Relaxed crystal structures

YBi2O4Cl (P4/mmm), relaxed in r2SCANh:
{"group": "P4/mmm", "cell": {"a": 3.849, "c": 8.965}, "sites": [["Y", "1a", 0, 0, 0], ["Bi", "2h", 0.5, 0.5, 0.2769], ["O", "4i", 0, 0.5, 0.154], ["Cl", "1b", 0, 0, 0.5]]}

NaYCl4 (P2/c), relaxed in r2SCANh:
{"group": "P2/c", "cell": {"a": 6.345, "b": 7.644, "c": 6.788, "beta": 91.88}, "sites": [["Y", "2e", 0, 0.1581, 0.25], ["Na", "2f", 0.5, 0.6444, 0.25], ["Cl", "4g", 0.2265, 0.1054, 0.9304], ["Cl", "4g", 0.2559, 0.3785, 0.4094]]}

LiYCl4 (I41/a), relaxed in r2SCANh:
{"group": "I4_1/a", "origin": 2, "cell": {"a": 6.423, "c": 13.084}, "sites": [["Li", "4a", 0, 0.25, 0.125], ["Y", "4b", 0, 0.25, 0.625], ["Cl", "16f", 0.2161, 0.5781, 0.5456]]}

YAlCl6 (P312), relaxed in r2SCANh:
{"group": "P312", "cell": {"a": 6.454, "c": 6.242}, "sites": [["Y", "1a", 0, 0, 0], ["Al", "1c", "1/3", "2/3", 0], ["Cl", "6l", 0.325, 0.3695, 0.22]]}

NaYCl4 (I41/a), relaxed in r2SCANh:
{"group": "I4_1/a", "origin": 2, "cell": {"a": 6.752, "c": 13.065}, "sites": [["Na", "4a", 0, 0.25, 0.125], ["Y", "4b", 0, 0.25, 0.625], ["Cl", "16f", 0.2062, 0.56, 0.5403]]}

Y(IO3)2Cl (R-3m), relaxed in r2SCANh:
{"group": "R-3m", "cell": {"a": 5.749, "c": 20.258}, "sites": [["Y", "3a", 0, 0, 0], ["I", "6c", 0, 0, 0.2245], ["Cl", "3b", 0, 0, 0.5], ["O", "18h", 0.1582, 0.8418, 0.7344]]}

Y(ClO4)Cl2 (I-4m2), relaxed in r2SCANh:
{"group": "I-4m2", "cell": {"a": 5.068, "c": 11.373}, "sites": [["Y", "2a", 0, 0, 0], ["Cl", "2c", 0, 0.5, 0.25], ["Cl", "4f", 0, 0.5, 0.9256], ["O", "8i", 0.2679, 0, 0.8212]]}

KYMgCl6 (P312), relaxed in r2SCANh:
{"group": "P312", "cell": {"a": 6.963, "c": 6.38}, "sites": [["Y", "1a", 0, 0, 0], ["Mg", "1c", "1/3", "2/3", 0], ["K", "1e", "2/3", "1/3", 0], ["Cl", "6l", 0.2896, 0.3454, 0.2259]]}

Y2(BO3)Cl3 (P-62m), relaxed in r2SCANh:
{"group": "P-62m", "cell": {"a": 5.916, "c": 4.427}, "sites": [["B", "1a", 0, 0, 0], ["Y", "2c", "1/3", "2/3", 0], ["O", "3f", 0.2367, 0, 0], ["Cl", "3g", 0.6122, 0, 0.5]]}

KBaYCl6 (P-6), relaxed in r2SCANh:
{"group": "P-6", "cell": {"a": 7.966, "c": 4.2}, "sites": [["Y", "1a", 0, 0, 0], ["K", "1d", "1/3", "2/3", 0.5], ["Ba", "1f", "2/3", "1/3", 0.5], ["Cl", "3k", 0.2297, -0.0108, 0.5], ["Cl", "3j", 0.6302, 0.0189, 0]]}

CsBaYCl6 (P-6), relaxed in r2SCANh:
{"group": "P-6", "cell": {"a": 8.345, "c": 4.133}, "sites": [["Y", "1a", 0, 0, 0], ["Cs", "1d", "1/3", "2/3", 0.5], ["Ba", "1f", "2/3", "1/3", 0.5], ["Cl", "3k", 0.2211, -0.0075, 0.5], ["Cl", "3j", 0.6411, 0.0378, 0]]}

LaYI3Cl3 (P-6), relaxed in r2SCANh:
{"group": "P-6", "cell": {"a": 8.196, "c": 4.264}, "sites": [["Y", "1a", 0, 0, 0], ["La", "1f", "2/3", "1/3", 0.5], ["Cl", "3k", 0.2319, 0.0064, 0.5], ["I", "3j", 0.5906, 0.0034, 0]]}

KYMgCl6 (P312), relaxed in r2SCANh:
{"group": "P312", "cell": {"a": 6.794, "c": 6.038}, "sites": [["Y", "1a", 0, 0, 0], ["Mg", "1d", "1/3", "2/3", 0.5], ["K", "1f", "2/3", "1/3", 0.5], ["Cl", "6l", 0.2933, 0.3448, 0.2515]]}

MgCl2 (P-31m), relaxed in r2SCANh:
{"group": "P-31m", "cell": {"a": 6.236, "c": 5.659}, "sites": [["Mg", "1a", 0, 0, 0], ["Mg", "2d", "1/3", "2/3", 0.5], ["Cl", "6k", 0.3373, 0, 0.2526]]}

YMgInCl6 (P312), relaxed in r2SCANh:
{"group": "P312", "cell": {"a": 6.989, "c": 6.465}, "sites": [["Y", "1a", 0, 0, 0], ["Mg", "1c", "1/3", "2/3", 0], ["In", "1e", "2/3", "1/3", 0], ["Cl", "6l", 0.2807, 0.3452, 0.2268]]}

LiYBr2Cl2 (I-4), relaxed in r2SCANh:
{"group": "I-4", "cell": {"a": 6.636, "c": 13.544}, "sites": [["Y", "2a", 0, 0, 0], ["Y", "2d", 0, 0.5, 0.75], ["Li", "2b", 0, 0, 0.5], ["Li", "2c", 0, 0.5, 0.25], ["Cl", "8g", 0.2084, 0.3257, 0.9215], ["Br", "8g", 0.7758, 0.1759, 0.8309]]}

Y(IO3)2Cl (P-6m2), relaxed in r2SCANh:
{"group": "P-6m2", "cell": {"a": 5.679, "c": 11.487}, "sites": [["Y", "1a", 0, 0, 0], ["Cl", "1e", "2/3", "1/3", 0], ["I", "2h", "1/3", "2/3", 0.2007], ["O", "6n", 0.1677, 0.8323, 0.1395]]}

KYMgCl6 (P312), relaxed in r2SCAN:
{"group": "P312", "cell": {"a": 6.712, "c": 6.807}, "sites": [["K", "1a", 0, 0, 0], ["Y", "1d", "1/3", "2/3", 0.5], ["Mg", "1f", "2/3", "1/3", 0.5], ["Cl", "6l", 0.3761, 0.0142, 0.2854]]}

CsYMgCl6 (P312), relaxed in r2SCAN:
{"group": "P312", "cell": {"a": 6.737, "c": 7.786}, "sites": [["Cs", "1a", 0, 0, 0], ["Y", "1d", "1/3", "2/3", 0.5], ["Mg", "1f", "2/3", "1/3", 0.5], ["Cl", "6l", 0.3805, 0.014, 0.3112]]}
